Relaxed crystal structures

Rb2MgHfO4 (P2/m), relaxed in r2SCAN+rVV10:
{"group": "P2/m", "cell": {"a": 5.584, "b": 3.234, "c": 6.658, "beta": 106.68}, "sites": [["Hf", "1a", 0, 0, 0], ["Mg", "1e", 0.5, 0.5, 0], ["Rb", "1f", 0, 0.5, 0.5], ["Rb", "1g", 0.5, 0, 0.5], ["O", "2m", 0.7341, 0, 0.1644], ["O", "2n", 0.2112, 0.5, 0.1733]]}

Rb2HfO3 (C2/m), relaxed in r2SCAN+rVV10:
{"group": "C2/m", "cell": {"a": 5.937, "b": 10.262, "c": 6.831, "beta": 107.29}, "sites": [["Hf", "4g", 0, 0.1668, 0], ["Rb", "2b", 0, 0.5, 0], ["Rb", "2c", 0, 0, 0.5], ["Rb", "4h", 0, 0.3443, 0.5], ["O", "4i", 0.1513, 0, 0.1774], ["O", "8j", 0.2688, 0.2942, 0.1806]]}

CsRbF2 (P4/mmm), relaxed in r2SCAN+rVV10:
{"group": "P4/mmm", "cell": {"a": 3.486, "c": 6.941}, "sites": [["Rb", "1a", 0, 0, 0], ["Cs", "1b", 0, 0, 0.5], ["F", "2h", 0.5, 0.5, 0.238]]}

RbAuF2 (P4/mmm), relaxed in r2SCAN:
{"group": "P4/mmm", "cell": {"a": 3.511, "c": 6.759}, "sites": [["Rb", "1a", 0, 0, 0], ["Au", "1d", 0.5, 0.5, 0.5], ["F", "2h", 0.5, 0.5, 0.2045]]}

Rb2BeHfO4 (I-4), relaxed in r2SCAN+rVV10:
{"group": "I-4", "cell": {"a": 5.667, "c": 7.996}, "sites": [["Hf", "2a", 0, 0, 0], ["Be", "2c", 0, 0.5, 0.25], ["Rb", "2b", 0, 0, 0.5], ["Rb", "2d", 0, 0.5, 0.75], ["O", "8g", 0.0836, 0.2718, 0.1349]]}

Rb2HfO3 (Cmc21), relaxed in r2SCAN+rVV10:
{"group": "Cmc2_1", "cell": {"a": 12.465, "b": 7.381, "c": 5.893}, "sites": [["Rb", "8b", 0.3357, 0.157, 0.53], ["Hf", "4a", 0, 0.1481, 0.5626], ["O", "8b", 0.1264, 0.2865, 0.5048], ["O", "4a", 0, 0.0873, 0.8925]]}

Rb2LiTaO4 (I-4), relaxed in r2SCAN+rVV10:
{"group": "I-4", "cell": {"a": 5.934, "c": 7.856}, "sites": [["Ta", "2a", 0, 0, 0], ["Li", "2c", 0, 0.5, 0.25], ["Rb", "2b", 0, 0, 0.5], ["Rb", "2d", 0, 0.5, 0.75], ["O", "8g", 0.1189, 0.2305, 0.1316]]}

Rb2LiTaO4 (Cmc21), relaxed in r2SCAN+rVV10:
{"group": "Cmc2_1", "cell": {"a": 6.022, "b": 12.077, "c": 7.946}, "sites": [["Ta", "4a", 0, 0.1893, 0.106], ["Li", "4a", 0, 0.3055, 0.3948], ["Rb", "4a", 0, 0.0995, 0.6663], ["Rb", "4a", 0, 0.4481, 0.8136], ["O", "4a", 0, 0.3415, 0.1372], ["O", "4a", 0, 0.1366, 0.324], ["O", "8b", 0.249, 0.1369, -0.0049]]}

Rb2LiTaO4 (P2/c), relaxed in r2SCAN+rVV10:
{"group": "P2/c", "cell": {"a": 6.616, "b": 6.578, "c": 5.459, "beta": 106.05}, "sites": [["Ta", "2e", 0, 0.147, 0.25], ["Li", "2e", 0, 0.6066, 0.25], ["Rb", "2f", 0.5, 0.3812, 0.25], ["Rb", "2f", 0.5, 0.8715, 0.25], ["O", "4g", 0.1701, 0.0999, 0.0021], ["O", "4g", 0.1756, 0.6541, 0.9528]]}

CsRb2AuF4 (P-3m1), relaxed in r2SCAN:
{"group": "P-3m1", "cell": {"a": 4.163, "c": 13.292}, "sites": [["Au", "1a", 0, 0, 0], ["Cs", "1b", 0, 0, 0.5], ["Rb", "2d", "1/3", "2/3", 0.2498], ["F", "2c", 0, 0, 0.1492], ["F", "2d", "1/3", "2/3", 0.6334]]}

Rb4AuF5 (R-3m), relaxed in r2SCAN:
{"group": "R-3m", "cell": {"a": 4.04, "c": 49.304}, "sites": [["Rb", "6c", 0, 0, 0.1342], ["Rb", "6c", 0, 0, 0.4025], ["Au", "3a", 0, 0, 0], ["F", "3b", 0, 0, 0.5], ["F", "6c", 0, 0, 0.0403], ["F", "6c", 0, 0, 0.2316]]}

Rb3AuBrF3 (P3m1), relaxed in r2SCAN:
{"group": "P3m1", "cell": {"a": 4.197, "c": 14.005}, "sites": [["Au", "1a", 0, 0, 0], ["F", "1a", 0, 0, 0.1452], ["Rb", "1b", "1/3", "2/3", 0.2302], ["F", "1c", "2/3", "1/3", 0.3489], ["Rb", "1a", 0, 0, 0.4481], ["F", "1b", "1/3", "2/3", 0.5668], ["Rb", "1c", "2/3", "1/3", 0.6668], ["Br", "1a", 0, 0, 0.8315]]}

CsRb4F5 (P4/m), relaxed in r2SCAN+rVV10:
{"group": "P4/m", "cell": {"a": 7.601, "c": 3.412}, "sites": [["Cs", "1a", 0, 0, 0], ["Rb", "4j", 0.4069, 0.2021, 0], ["F", "1d", 0.5, 0.5, 0.5], ["F", "4k", 0.1055, 0.3102, 0.5]]}

CsRb4F5 (C2/m), relaxed in r2SCAN+rVV10:
{"group": "C2/m", "cell": {"a": 13.268, "b": 4.004, "c": 9.805, "beta": 119.47}, "sites": [["Cs", "2a", 0, 0, 0], ["Rb", "4i", 0.4017, 0, 0.5985], ["Rb", "4i", 0.7986, 0, 0.2045], ["F", "4i", 0.2033, 0, 0.3102], ["F", "4i", 0.6075, 0, 0.8934], ["F", "2c", 0, 0, 0.5]]}

CsRb4F5 (R-3m), relaxed in r2SCAN+rVV10:
{"group": "R-3m", "cell": {"a": 4.003, "c": 48.975}, "sites": [["Cs", "3a", 0, 0, 0], ["Rb", "6c", 0, 0, 0.4029], ["Rb", "6c", 0, 0, 0.199], ["F", "6c", 0, 0, 0.2962], ["F", "6c", 0, 0, 0.1019], ["F", "3b", 0, 0, 0.5]]}
